Relaxed structures from a DFT study of Y on Si's site in Si (Fd-3m)

They can include metastable forms and reference structures, such as a clean host or a free molecule. Learned potentials proposed many of the starting structures, and made any amorphous part.

A periodic cell (Si215Y, net moment 1 μB), relaxed in HSE06:
216
Lattice="16.3327 0 0 0 0 16.3327 0 -16.3327 0" pbc="T T T"
Si 11.587 -15.655 0.677
Si 6.134 -15.646 0.687
Si 3.435 -12.899 0.684
Si 8.854 -12.931 0.681
Si 14.278 -12.921 0.679
Si 0.681 -10.208 0.682
Si 6.14 -10.198 0.684
Si 11.563 -10.204 0.682
Si 3.406 -7.491 0.682
Si 8.842 -7.485 0.681
Si 14.286 -7.489 0.686
Si 0.646 -4.774 0.703
Si 6.125 -4.759 0.681
Si 11.555 -4.777 0.677
Si 3.401 -2.002 0.693
Si 8.855 -2.04 0.679
Si 14.304 -2.045 0.661
Si 0.738 -15.461 0.871
Si 4.769 -14.287 2.045
Si 10.218 -14.296 2.036
Si 2.042 -11.564 2.046
Si 7.493 -11.569 2.042
Si 12.924 -11.562 2.042
Si 4.769 -8.847 2.045
Si 10.204 -8.843 2.043
Si 15.652 -8.848 2.043
Si 2.044 -6.126 2.042
Si 7.486 -6.119 2.043
Si 12.927 -6.123 2.044
Si 4.754 -3.4 2.043
Si 10.214 -3.401 2.042
Si 7.493 -0.682 2.041
Si 12.951 -0.693 2.024
Si 15.613 -14.205 2.128
Si 15.61 -3.404 2.055
Si 2.048 -0.64 2.084
Si 8.854 -15.652 3.401
Si 14.278 -15.653 3.411
Si 3.434 -15.648 3.433
Si 0.678 -12.884 3.449
Si 6.132 -12.928 3.405
Si 11.568 -12.93 3.403
Si 3.407 -10.206 3.405
Si 8.848 -10.207 3.404
Si 14.289 -10.205 3.406
Si 0.681 -7.488 3.404
Si 6.127 -7.482 3.403
Si 11.567 -7.485 3.403
Si 3.396 -4.76 3.406
Si 8.85 -4.76 3.402
Si 14.294 -4.783 3.422
Si 0.67 -2.042 3.396
Si 6.126 -2.038 3.401
Si 11.581 -2.033 3.394
Si 2.042 -14.286 4.768
Si 7.493 -14.291 4.763
Si 12.924 -14.29 4.771
Si 4.767 -11.569 4.764
Si 10.209 -11.568 4.764
Si 15.65 -11.538 4.795
Si 2.045 -8.845 4.765
Si 7.486 -8.846 4.764
Si 12.927 -8.845 4.764
Si 4.765 -6.122 4.762
Si 10.207 -6.124 4.762
Si 15.653 -6.137 4.775
Si 2.036 -3.395 4.761
Si 7.485 -3.403 4.76
Si 12.93 -3.403 4.76
Si 4.785 -0.679 4.784
Si 10.215 -0.683 4.758
Si 15.651 -0.677 4.763
Si 0.681 -15.65 6.125
Si 11.563 -15.651 6.129
Si 6.139 -15.648 6.134
Si 3.407 -12.928 6.126
Si 8.848 -12.928 6.126
Si 14.289 -12.926 6.128
Si 0.685 -10.193 6.139
Si 6.126 -10.207 6.126
Si 11.569 -10.208 6.125
Si 3.406 -7.483 6.124
Si 8.847 -7.485 6.125
Si 14.29 -7.491 6.129
Si 0.681 -4.764 6.123
Si 6.125 -4.763 6.124
Si 11.567 -4.763 6.12
Si 3.405 -2.041 6.124
Si 8.852 -2.041 6.115
Si 14.29 -2.041 6.122
Si 4.769 -14.287 7.486
Si 10.204 -14.29 7.49
Si 15.652 -14.289 7.485
Si 2.045 -11.567 7.488
Si 7.486 -11.568 7.487
Si 12.927 -11.568 7.487
Si 4.764 -8.846 7.486
Si 10.207 -8.847 7.485
Si 15.649 -8.847 7.485
Si 2.042 -6.124 7.483
Si 7.485 -6.125 7.485
Si 12.925 -6.126 7.48
Si 4.764 -3.403 7.484
Si 10.205 -3.404 7.481
Si 15.649 -3.404 7.481
Si 2.045 -0.678 7.482
Si 7.501 -0.68 7.478
Si 12.928 -0.681 7.483
Si 8.842 -15.652 8.847
Si 3.406 -15.65 8.841
Si 14.286 -15.647 8.843
Si 0.681 -12.928 8.845
Si 11.567 -12.93 8.847
Si 3.406 -10.209 8.85
Si 8.847 -10.208 8.847
Si 14.29 -10.204 8.842
Si 0.687 -7.502 8.83
Si 6.124 -7.485 8.847
Si 11.569 -7.487 8.846
Si 3.402 -4.764 8.846
Si 8.848 -4.766 8.846
Si 14.286 -4.767 8.838
Si 0.681 -2.042 8.837
Si 6.146 -2.047 8.827
Si 11.563 -2.042 8.841
Si 6.127 -12.929 8.85
Si 2.044 -14.291 10.206
Si 7.486 -14.289 10.213
Si 12.927 -14.288 10.209
Si 4.765 -11.571 10.211
Si 10.206 -11.57 10.208
Si 15.653 -11.558 10.196
Si 12.925 -8.853 10.207
Si 2.042 -8.85 10.209
Si 7.485 -8.847 10.208
Si 15.638 -6.165 10.167
Si 4.763 -6.124 10.209
Si 10.209 -6.126 10.206
Si 2.032 -3.405 10.204
Si 7.49 -3.403 10.207
Si 12.923 -3.406 10.2
Si 4.799 -0.673 10.173
Si 10.2 -0.68 10.199
Si 15.651 -0.682 10.194
Si 14.294 -12.91 11.55
Si 0.658 -4.808 11.524
Si 3.443 -2.043 11.526
Si 6.125 -15.652 11.573
Si 11.555 -15.656 11.555
Si 0.646 -15.629 11.559
Si 3.396 -12.927 11.572
Si 8.85 -12.931 11.572
Si 0.681 -10.209 11.569
Si 6.125 -10.209 11.569
Si 11.567 -10.212 11.57
Si 3.403 -7.486 11.568
Si 8.848 -7.487 11.567
Si 14.286 -7.494 11.565
Si 6.128 -4.765 11.567
Si 11.566 -4.762 11.57
Si 8.85 -2.042 11.568
Si 14.262 -2.012 11.55
Si 4.754 -14.289 12.932
Si 10.214 -14.29 12.931
Si 15.61 -14.277 12.928
Si 2.036 -11.571 12.938
Si 7.485 -11.572 12.929
Si 12.93 -11.572 12.929
Si 10.205 -8.852 12.928
Si 15.649 -8.851 12.928
Si 4.764 -8.848 12.93
Si 2.032 -6.129 12.928
Si 7.49 -6.125 12.929
Si 12.923 -6.132 12.926
Si 15.564 -3.473 12.859
Si 4.77 -3.4 12.932
Si 10.212 -3.397 12.935
Si 7.492 -0.678 12.929
Si 2.096 -0.633 12.864
Si 12.919 -0.65 12.928
Si 1.298 -2.715 13.618
Si 8.855 -15.653 14.292
Si 14.302 -15.671 14.287
Si 3.401 -15.639 14.33
Si 0.67 -12.937 14.291
Si 6.126 -12.931 14.295
Si 11.581 -12.938 14.3
Si 3.405 -10.209 14.292
Si 8.852 -10.217 14.292
Si 14.29 -10.211 14.292
Si 0.681 -7.496 14.29
Si 6.146 -7.505 14.285
Si 11.563 -7.492 14.291
Si 3.442 -4.807 14.289
Si 8.85 -4.764 14.29
Si 14.262 -4.782 14.32
Si 6.135 -2.042 14.29
Si 11.584 -2.042 14.291
Y 16.322 -0.963 15.368
Si 12.951 -14.308 15.64
Si 10.215 -11.574 15.649
Si 7.493 -14.291 15.651
Si 2.048 -14.249 15.693
Si 15.651 -11.569 15.656
Si 4.785 -11.549 15.654
Si 2.045 -8.85 15.654
Si 7.501 -8.854 15.653
Si 12.928 -8.849 15.652
Si 4.799 -6.16 15.66
Si 10.201 -6.134 15.652
Si 15.651 -6.138 15.65
Si 2.096 -3.469 15.699
Si 7.492 -3.403 15.655
Si 12.919 -3.404 15.683
Si 4.78 -0.679 15.654
Si 10.22 -0.681 15.651

A periodic cell (Si215Y, charge +1), relaxed in HSE06:
216
Lattice="16.3327 0 0 0 0 16.3327 0 -16.3327 0" pbc="T T T"
Si 14.384 -1.992 0.631
Si 11.598 -15.656 0.677
Si 6.143 -15.649 0.684
Si 3.444 -12.891 0.702
Si 8.857 -12.933 0.681
Si 14.256 -12.9 0.659
Si 0.679 -10.199 0.682
Si 6.142 -10.197 0.687
Si 11.556 -10.198 0.681
Si 3.406 -7.49 0.682
Si 8.848 -7.473 0.679
Si 14.284 -7.488 0.684
Si 0.648 -4.777 0.7
Si 6.122 -4.755 0.677
Si 11.585 -4.752 0.673
Si 3.401 -2.02 0.659
Si 8.862 -2.039 0.678
Si 0.981 -15.185 1.148
Si 4.781 -14.29 2.043
Si 10.222 -14.3 2.033
Si 2.035 -11.557 2.049
Si 7.496 -11.57 2.041
Si 12.913 -11.553 2.046
Si 4.769 -8.845 2.044
Si 10.2 -8.838 2.043
Si 15.649 -8.844 2.045
Si 2.041 -6.129 2.04
Si 7.483 -6.116 2.043
Si 12.928 -6.122 2.044
Si 4.746 -3.404 2.043
Si 10.22 -3.401 2.04
Si 15.607 -3.407 2.046
Si 7.497 -0.684 2.041
Si 12.963 -0.708 2.011
Si 2.067 -0.69 2.112
Si 15.534 -14.167 2.166
Si 8.857 -15.652 3.4
Si 14.256 -15.674 3.433
Si 3.444 -15.631 3.442
Si 6.136 -12.925 3.408
Si 11.564 -12.93 3.403
Si 3.408 -10.203 3.407
Si 8.848 -10.205 3.405
Si 14.284 -10.199 3.406
Si 0.678 -7.487 3.405
Si 6.127 -7.482 3.403
Si 11.565 -7.482 3.401
Si 3.392 -4.767 3.406
Si 8.851 -4.759 3.398
Si 14.292 -4.782 3.421
Si 0.648 -2.061 3.416
Si 6.122 -2.038 3.394
Si 11.585 -2.034 3.391
Si 0.676 -12.867 3.466
Si 2.035 -14.284 4.776
Si 7.496 -14.292 4.763
Si 12.913 -14.287 4.78
Si 4.766 -11.569 4.764
Si 10.207 -11.567 4.766
Si 15.635 -11.525 4.808
Si 2.043 -8.843 4.765
Si 7.485 -8.846 4.765
Si 12.923 -8.841 4.765
Si 4.766 -6.123 4.762
Si 10.204 -6.123 4.762
Si 15.652 -6.135 4.774
Si 2.041 -3.401 4.768
Si 7.483 -3.404 4.755
Si 12.928 -3.405 4.761
Si 4.788 -0.686 4.788
Si 10.217 -0.684 4.757
Si 15.649 -0.677 4.778
Si 0.679 -15.651 6.134
Si 11.556 -15.652 6.135
Si 6.142 -15.646 6.136
Si 3.408 -12.926 6.13
Si 8.848 -12.928 6.128
Si 14.284 -12.927 6.134
Si 0.687 -10.189 6.143
Si 6.125 -10.207 6.126
Si 11.567 -10.207 6.126
Si 3.406 -7.484 6.123
Si 8.847 -7.485 6.124
Si 14.288 -7.489 6.128
Si 0.678 -4.766 6.126
Si 6.127 -4.764 6.121
Si 11.565 -4.762 6.121
Si 3.406 -2.043 6.129
Si 8.848 -2.04 6.112
Si 14.284 -2.045 6.127
Si 4.769 -14.289 7.488
Si 10.2 -14.29 7.495
Si 15.648 -14.288 7.489
Si 2.043 -11.568 7.49
Si 7.485 -11.568 7.487
Si 12.923 -11.568 7.492
Si 4.763 -8.847 7.486
Si 10.206 -8.847 7.486
Si 15.644 -8.847 7.486
Si 2.043 -6.126 7.482
Si 7.485 -6.126 7.485
Si 12.923 -6.126 7.48
Si 4.769 -3.405 7.484
Si 10.2 -3.404 7.477
Si 15.649 -3.406 7.483
Si 2.046 -0.681 7.486
Si 7.503 -0.681 7.486
Si 12.925 -0.681 7.486
Si 3.406 -15.651 8.843
Si 14.284 -15.649 8.845
Si 0.678 -12.928 8.846
Si 3.406 -10.21 8.849
Si 8.847 -10.208 8.847
Si 14.288 -10.205 8.844
Si 0.687 -7.505 8.828
Si 6.125 -7.487 8.846
Si 11.567 -7.487 8.846
Si 3.408 -4.768 8.842
Si 8.848 -4.766 8.844
Si 14.284 -4.767 8.838
Si 0.679 -2.043 8.838
Si 6.142 -2.048 8.836
Si 11.556 -2.042 8.837
Si 8.848 -15.653 8.86
Si 6.127 -12.93 8.851
Si 11.565 -12.931 8.851
Si 2.041 -14.293 10.204
Si 7.483 -14.29 10.217
Si 12.928 -14.289 10.211
Si 4.766 -11.571 10.21
Si 10.204 -11.571 10.21
Si 15.652 -11.559 10.198
Si 2.043 -8.851 10.207
Si 12.923 -8.853 10.207
Si 7.485 -8.848 10.207
Si 15.635 -6.169 10.164
Si 4.766 -6.125 10.208
Si 10.207 -6.127 10.206
Si 2.035 -3.41 10.196
Si 7.496 -3.402 10.209
Si 12.913 -3.407 10.192
Si 4.788 -0.675 10.184
Si 10.217 -0.677 10.215
Si 15.649 -0.685 10.194
Si 0.676 -4.827 11.506
Si 3.444 -2.063 11.53
Si 14.256 -2.02 11.539
Si 6.122 -15.656 11.578
Si 11.585 -15.66 11.581
Si 0.648 -15.633 11.556
Si 3.392 -12.927 11.566
Si 8.852 -12.935 11.574
Si 14.292 -12.912 11.551
Si 0.678 -10.207 11.567
Si 6.127 -10.212 11.569
Si 11.565 -10.212 11.57
Si 3.408 -7.491 11.565
Si 8.848 -7.489 11.567
Si 14.284 -7.495 11.566
Si 6.136 -4.769 11.564
Si 11.564 -4.764 11.569
Si 8.857 -2.042 11.572
Si 15.534 -3.527 12.806
Si 4.746 -14.289 12.928
Si 10.22 -14.293 12.932
Si 15.606 -14.287 12.926
Si 2.041 -11.565 12.932
Si 7.483 -11.578 12.929
Si 12.928 -11.572 12.928
Si 10.2 -8.856 12.929
Si 4.769 -8.849 12.928
Si 15.648 -8.85 12.927
Si 2.035 -6.137 12.923
Si 7.496 -6.124 12.931
Si 12.913 -6.141 12.926
Si 4.781 -3.404 12.929
Si 10.222 -3.394 12.939
Si 2.067 -0.671 12.861
Si 7.497 -0.677 12.931
Si 12.964 -0.653 12.961
Si 0.981 -2.509 13.824
Si 3.401 -15.673 14.312
Si 8.862 -15.654 14.293
Si 14.385 -15.704 14.343
Si 0.648 -12.917 14.272
Si 6.123 -12.939 14.295
Si 11.585 -12.942 14.299
Si 3.406 -10.204 14.29
Si 8.848 -10.221 14.292
Si 14.284 -10.206 14.288
Si 0.679 -7.495 14.29
Si 6.142 -7.497 14.284
Si 11.556 -7.496 14.291
Si 3.444 -4.803 14.269
Si 8.857 -4.761 14.291
Si 14.256 -4.794 14.313
Si 6.143 -2.045 14.288
Si 11.598 -2.038 14.295
Si 7.497 -14.292 15.649
Si 12.964 -14.322 15.625
Si 2.067 -14.222 15.643
Si 10.217 -11.577 15.649
Si 4.788 -11.545 15.646
Si 15.649 -6.139 15.648
Si 15.65 -11.555 15.656
Si 2.046 -8.847 15.652
Si 7.503 -8.847 15.652
Si 12.925 -8.847 15.652
Si 4.788 -6.149 15.658
Si 10.217 -6.118 15.655
Si 2.067 -3.473 15.662
Si 7.497 -3.402 15.656
Si 12.963 -3.372 15.679
Y 0.227 -0.682 15.654
Si 4.789 -0.68 15.652
Si 10.228 -0.681 15.652

A periodic cell (Si215Y, net moment 1 μB), relaxed in HSE06:
216
Lattice="16.3327 0 0 0 0 16.3327 0 -16.3327 0" pbc="T T T"
Si 14.263 -12.915 0.647
Si 3.403 -2.058 0.638
Si 6.137 -15.655 0.677
Si 11.586 -15.655 0.677
Si 3.444 -12.89 0.679
Si 8.852 -12.932 0.678
Si 0.682 -10.201 0.677
Si 6.148 -10.192 0.682
Si 11.565 -10.205 0.677
Si 3.407 -7.488 0.676
Si 8.854 -7.479 0.676
Si 14.291 -7.486 0.676
Si 0.671 -4.76 0.677
Si 6.127 -4.765 0.673
Si 11.583 -4.758 0.668
Si 8.857 -2.043 0.675
Si 14.305 -2.025 0.68
Si 1.299 -14.982 1.35
Si 4.772 -14.297 2.036
Si 10.214 -14.299 2.033
Si 2.033 -11.568 2.04
Si 7.492 -11.572 2.039
Si 12.925 -11.565 2.042
Si 4.766 -8.848 2.038
Si 10.207 -8.845 2.04
Si 15.651 -8.845 2.04
Si 2.037 -6.126 2.03
Si 7.487 -6.125 2.039
Si 12.931 -6.125 2.038
Si 4.756 -3.407 2.035
Si 10.216 -3.407 2.036
Si 15.612 -3.419 2.039
Si 7.494 -0.686 2.038
Si 12.921 -0.714 2.04
Si 15.566 -14.224 2.108
Si 2.098 -0.731 2.104
Si 3.444 -15.654 3.442
Si 8.852 -15.654 3.4
Si 14.263 -15.685 3.417
Si 0.66 -12.889 3.444
Si 6.13 -12.932 3.4
Si 11.567 -12.934 3.398
Si 3.404 -10.211 3.399
Si 8.85 -10.21 3.401
Si 14.288 -10.202 3.402
Si 0.682 -7.487 3.399
Si 6.127 -7.488 3.398
Si 11.569 -7.485 3.398
Si 3.398 -4.77 3.396
Si 8.852 -4.766 3.396
Si 14.296 -4.786 3.418
Si 0.648 -2.067 3.409
Si 6.127 -2.045 3.394
Si 11.557 -2.041 3.412
Si 2.033 -14.292 4.764
Si 7.492 -14.293 4.761
Si 12.925 -14.29 4.767
Si 4.764 -11.573 4.759
Si 10.211 -11.571 4.761
Si 15.639 -11.532 4.8
Si 2.044 -8.847 4.759
Si 7.487 -8.85 4.76
Si 12.927 -8.844 4.761
Si 4.767 -6.126 4.757
Si 10.208 -6.126 4.76
Si 15.655 -6.139 4.772
Si 2.046 -3.406 4.762
Si 7.488 -3.408 4.754
Si 12.929 -3.408 4.758
Si 4.801 -0.691 4.795
Si 10.202 -0.684 4.769
Si 15.653 -0.682 4.774
Si 0.682 -15.655 6.131
Si 11.565 -15.655 6.127
Si 6.148 -15.65 6.14
Si 3.404 -12.933 6.122
Si 8.85 -12.931 6.122
Si 14.288 -12.93 6.13
Si 0.689 -10.195 6.137
Si 6.126 -10.212 6.12
Si 11.571 -10.21 6.122
Si 3.408 -7.488 6.118
Si 8.849 -7.489 6.121
Si 14.292 -7.493 6.126
Si 0.682 -4.768 6.123
Si 6.129 -4.767 6.117
Si 11.569 -4.767 6.121
Si 3.408 -2.047 6.126
Si 8.844 -2.045 6.12
Si 14.287 -2.05 6.125
Si 4.766 -14.294 7.484
Si 10.207 -14.292 7.487
Si 15.651 -14.292 7.487
Si 2.044 -11.573 7.485
Si 7.487 -11.572 7.482
Si 12.927 -11.571 7.488
Si 4.766 -8.851 7.481
Si 10.209 -8.85 7.482
Si 15.651 -8.85 7.482
Si 2.047 -6.129 7.48
Si 7.488 -6.128 7.481
Si 12.929 -6.128 7.48
Si 4.77 -3.41 7.482
Si 10.206 -3.407 7.478
Si 15.654 -3.407 7.483
Si 2.046 -0.685 7.486
Si 7.503 -0.684 7.49
Si 12.93 -0.683 7.484
Si 3.407 -15.656 8.844
Si 14.291 -15.656 8.846
Si 0.682 -12.933 8.845
Si 6.127 -12.934 8.844
Si 11.569 -12.934 8.848
Si 3.408 -10.214 8.844
Si 8.849 -10.212 8.843
Si 14.292 -10.206 8.839
Si 0.687 -7.504 8.828
Si 6.127 -7.49 8.842
Si 11.571 -7.489 8.843
Si 3.409 -4.769 8.842
Si 8.85 -4.769 8.842
Si 14.291 -4.771 8.84
Si 0.682 -2.046 8.843
Si 6.141 -2.048 8.834
Si 11.564 -2.046 8.839
Si 8.854 -15.656 8.853
Si 2.037 -14.302 10.206
Si 7.487 -14.293 10.207
Si 12.931 -14.294 10.207
Si 4.767 -11.575 10.206
Si 10.208 -11.573 10.206
Si 15.655 -11.56 10.193
Si 2.047 -8.852 10.203
Si 7.488 -8.851 10.204
Si 12.929 -8.852 10.204
Si 15.652 -6.159 10.173
Si 4.769 -6.128 10.204
Si 10.211 -6.128 10.204
Si 2.044 -3.411 10.2
Si 7.495 -3.406 10.205
Si 12.925 -3.406 10.197
Si 4.787 -0.685 10.184
Si 10.217 -0.681 10.209
Si 15.653 -0.687 10.204
Si 14.296 -12.914 11.546
Si 0.68 -4.813 11.519
Si 3.436 -2.048 11.535
Si 0.671 -15.655 11.572
Si 6.127 -15.659 11.567
Si 11.583 -15.664 11.574
Si 3.398 -12.936 11.562
Si 8.852 -12.936 11.566
Si 0.682 -10.209 11.564
Si 6.129 -10.215 11.565
Si 11.569 -10.211 11.565
Si 3.409 -7.49 11.563
Si 8.85 -7.49 11.563
Si 14.291 -7.492 11.561
Si 6.134 -4.769 11.563
Si 11.57 -4.767 11.565
Si 8.856 -2.045 11.567
Si 14.28 -2.043 11.557
Si 15.614 -3.492 12.84
Si 4.756 -14.297 12.925
Si 10.216 -14.296 12.925
Si 15.612 -14.293 12.913
Si 2.046 -11.571 12.926
Si 7.488 -11.578 12.924
Si 12.929 -11.574 12.924
Si 4.77 -8.85 12.922
Si 10.206 -8.854 12.925
Si 15.654 -8.849 12.925
Si 2.044 -6.132 12.921
Si 7.495 -6.127 12.926
Si 12.925 -6.135 12.926
Si 4.771 -3.409 12.923
Si 10.22 -3.4 12.932
Si 2.05 -0.724 12.884
Si 7.494 -0.682 12.927
Si 12.953 -0.671 12.943
Si 0.74 -2.236 14.096
Si 3.403 -15.694 14.274
Si 8.857 -15.657 14.289
Si 14.305 -15.652 14.307
Si 0.648 -12.923 14.265
Si 6.127 -12.938 14.287
Si 11.557 -12.92 14.291
Si 3.408 -10.206 14.285
Si 8.844 -10.212 14.287
Si 14.287 -10.207 14.282
Si 0.682 -7.489 14.286
Si 6.141 -7.499 14.284
Si 11.564 -7.493 14.286
Si 3.436 -4.797 14.284
Si 8.856 -4.765 14.287
Si 14.28 -4.775 14.289
Si 6.135 -2.051 14.281
Si 11.589 -2.042 14.29
Si 7.494 -14.294 15.646
Si 12.921 -14.292 15.618
Si 2.098 -14.228 15.601
Si 10.202 -11.563 15.648
Si 4.801 -11.537 15.641
Si 2.046 -8.847 15.647
Si 7.503 -8.842 15.648
Si 12.93 -8.848 15.649
Si 4.787 -6.148 15.647
Si 15.653 -6.128 15.645
Si 2.05 -3.448 15.608
Si 7.494 -3.405 15.65
Si 4.781 -0.685 15.647
Si 10.222 -0.683 15.649
Si 15.653 -11.558 15.65
Si 10.217 -6.123 15.651
Si 12.953 -3.388 15.661
Y 16.325 -0.4 15.931

A periodic cell (Si215Y, charge -1), relaxed in HSE06:
216
Lattice="16.3327 0 0 0 0 16.3327 0 -16.3327 0" pbc="T T T"
Si 11.58 -15.652 0.68
Si 0.702 -15.628 0.704
Si 6.126 -15.647 0.685
Si 3.426 -12.9 0.682
Si 8.852 -12.928 0.682
Si 14.295 -12.937 0.68
Si 0.682 -10.208 0.682
Si 6.135 -10.199 0.683
Si 11.571 -10.209 0.682
Si 3.41 -7.487 0.684
Si 8.842 -7.492 0.683
Si 14.29 -7.483 0.685
Si 0.651 -4.763 0.711
Si 6.13 -4.767 0.684
Si 11.543 -4.783 0.683
Si 14.272 -2.059 0.704
Si 3.406 -2.008 0.711
Si 8.851 -2.039 0.682
Si 4.765 -14.285 2.047
Si 10.215 -14.293 2.039
Si 15.664 -14.291 2.041
Si 2.045 -11.565 2.047
Si 7.49 -11.567 2.043
Si 12.936 -11.572 2.039
Si 4.765 -8.847 2.047
Si 10.21 -8.847 2.043
Si 15.654 -8.846 2.043
Si 2.044 -6.123 2.044
Si 7.49 -6.122 2.047
Si 12.928 -6.122 2.047
Si 4.766 -3.401 2.044
Si 10.208 -3.402 2.047
Si 7.489 -0.678 2.043
Si 12.934 -0.688 2.041
Si 15.61 -3.409 2.07
Si 2.053 -0.635 2.07
Si 8.852 -15.65 3.404
Si 14.295 -15.652 3.395
Si 3.427 -15.65 3.432
Si 0.677 -12.929 3.404
Si 6.13 -12.927 3.405
Si 11.573 -12.93 3.402
Si 3.406 -10.206 3.408
Si 8.85 -10.207 3.405
Si 14.293 -10.209 3.404
Si 0.683 -7.487 3.407
Si 6.126 -7.483 3.405
Si 11.571 -7.487 3.405
Si 3.401 -4.758 3.407
Si 8.849 -4.762 3.408
Si 14.293 -4.783 3.432
Si 0.68 -2.037 3.392
Si 6.13 -2.04 3.407
Si 11.572 -2.034 3.403
Si 2.045 -14.285 4.767
Si 7.49 -14.289 4.765
Si 12.936 -14.293 4.76
Si 4.767 -11.566 4.766
Si 10.212 -11.568 4.764
Si 15.658 -11.568 4.764
Si 2.046 -8.845 4.768
Si 7.487 -8.844 4.766
Si 12.932 -8.847 4.765
Si 4.765 -6.122 4.765
Si 10.21 -6.124 4.766
Si 15.654 -6.138 4.78
Si 2.036 -3.393 4.763
Si 7.488 -3.403 4.768
Si 12.928 -3.402 4.767
Si 4.781 -0.678 4.78
Si 10.211 -0.682 4.764
Si 15.655 -0.679 4.76
Si 11.571 -15.65 6.124
Si 0.682 -15.65 6.124
Si 6.135 -15.649 6.133
Si 3.406 -12.924 6.126
Si 8.85 -12.927 6.126
Si 14.293 -12.928 6.124
Si 0.683 -10.211 6.121
Si 6.126 -10.204 6.128
Si 11.57 -10.207 6.126
Si 3.404 -7.48 6.129
Si 8.847 -7.483 6.128
Si 14.292 -7.492 6.133
Si 0.682 -4.762 6.127
Si 6.123 -4.761 6.129
Si 11.567 -4.762 6.126
Si 3.405 -2.039 6.127
Si 8.854 -2.04 6.122
Si 14.293 -2.039 6.124
Si 4.765 -14.286 7.485
Si 10.21 -14.289 7.485
Si 15.654 -14.289 7.486
Si 2.046 -11.564 7.487
Si 7.487 -11.566 7.488
Si 12.932 -11.567 7.485
Si 15.655 -8.856 7.476
Si 4.765 -8.842 7.49
Si 10.209 -8.844 7.488
Si 2.043 -6.12 7.49
Si 7.485 -6.122 7.49
Si 12.929 -6.122 7.485
Si 4.764 -3.4 7.49
Si 10.207 -3.403 7.487
Si 15.651 -3.402 7.487
Si 2.045 -0.675 7.487
Si 7.499 -0.679 7.476
Si 12.932 -0.678 7.486
Si 3.41 -15.648 8.845
Si 8.842 -15.649 8.84
Si 14.29 -15.647 8.849
Si 0.683 -12.926 8.846
Si 6.126 -12.928 8.849
Si 11.571 -12.928 8.845
Si 8.847 -10.204 8.849
Si 14.292 -10.2 8.84
Si 0.683 -7.503 8.829
Si 11.571 -7.483 8.849
Si 14.291 -4.767 8.845
Si 0.684 -2.041 8.843
Si 6.146 -2.04 8.829
Si 11.569 -2.04 8.846
Si 3.404 -10.204 8.852
Si 6.122 -7.479 8.854
Si 3.396 -4.753 8.855
Si 8.847 -4.761 8.852
Si 2.044 -14.288 10.209
Si 7.49 -14.286 10.21
Si 12.928 -14.285 10.211
Si 4.765 -11.568 10.211
Si 10.21 -11.567 10.208
Si 15.654 -11.552 10.194
Si 2.043 -8.842 10.212
Si 7.485 -8.842 10.21
Si 12.929 -8.847 10.21
Si 15.65 -6.156 10.176
Si 4.759 -6.116 10.216
Si 10.211 -6.122 10.211
Si 2.035 -3.392 10.222
Si 7.485 -3.4 10.212
Si 12.931 -3.401 10.209
Si 4.799 -0.674 10.176
Si 10.195 -0.678 10.194
Si 15.654 -0.679 10.205
Si 11.543 -15.65 11.549
Si 14.293 -12.9 11.549
Si 0.659 -4.783 11.549
Si 3.426 -2.016 11.549
Si 0.651 -15.622 11.569
Si 6.13 -15.648 11.565
Si 3.401 -12.926 11.574
Si 8.849 -12.924 11.57
Si 0.682 -10.205 11.57
Si 6.123 -10.204 11.571
Si 11.567 -10.206 11.57
Si 3.396 -7.477 11.579
Si 8.847 -7.48 11.571
Si 14.291 -7.487 11.565
Si 6.12 -4.753 11.579
Si 11.569 -4.758 11.574
Si 8.848 -2.039 11.57
Si 14.265 -2.008 11.569
Si 4.766 -14.288 12.931
Si 10.208 -14.285 12.931
Si 15.61 -14.263 12.923
Si 2.036 -11.57 12.939
Si 7.488 -11.564 12.929
Si 12.928 -11.565 12.931
Si 4.763 -8.842 12.932
Si 10.207 -8.845 12.929
Si 15.651 -8.845 12.931
Si 2.035 -6.11 12.94
Si 7.485 -6.12 12.932
Si 12.931 -6.123 12.931
Si 4.753 -3.391 12.941
Si 10.213 -3.393 12.939
Si 15.593 -3.44 12.893
Si 7.488 -0.675 12.931
Si 2.083 -0.618 12.893
Si 12.906 -0.635 12.923
Si 1.476 -2.834 13.499
Si 3.406 -15.622 14.324
Si 8.851 -15.65 14.293
Si 14.271 -15.628 14.273
Si 0.68 -12.941 14.296
Si 6.13 -12.926 14.292
Si 11.572 -12.928 14.298
Si 3.405 -10.205 14.293
Si 8.854 -10.211 14.292
Si 14.293 -10.208 14.293
Si 0.685 -7.488 14.291
Si 6.146 -7.503 14.292
Si 11.569 -7.487 14.292
Si 3.426 -4.782 14.316
Si 8.848 -4.762 14.293
Si 14.265 -4.763 14.324
Si 6.132 -2.041 14.291
Si 11.584 -2.037 14.296
Y 16.141 -1.165 15.166
Si 12.934 -14.291 15.644
Si 2.053 -14.263 15.697
Si 7.489 -14.289 15.654
Si 4.781 -11.552 15.654
Si 10.211 -11.568 15.65
Si 15.655 -11.572 15.653
Si 7.499 -8.856 15.653
Si 2.045 -8.845 15.657
Si 12.932 -8.846 15.654
Si 4.799 -6.156 15.658
Si 10.195 -6.138 15.654
Si 15.655 -6.127 15.653
Si 2.082 -3.439 15.715
Si 7.488 -3.402 15.657
Si 12.906 -3.409 15.697
Si 4.77 -0.679 15.653
Si 10.215 -0.679 15.653
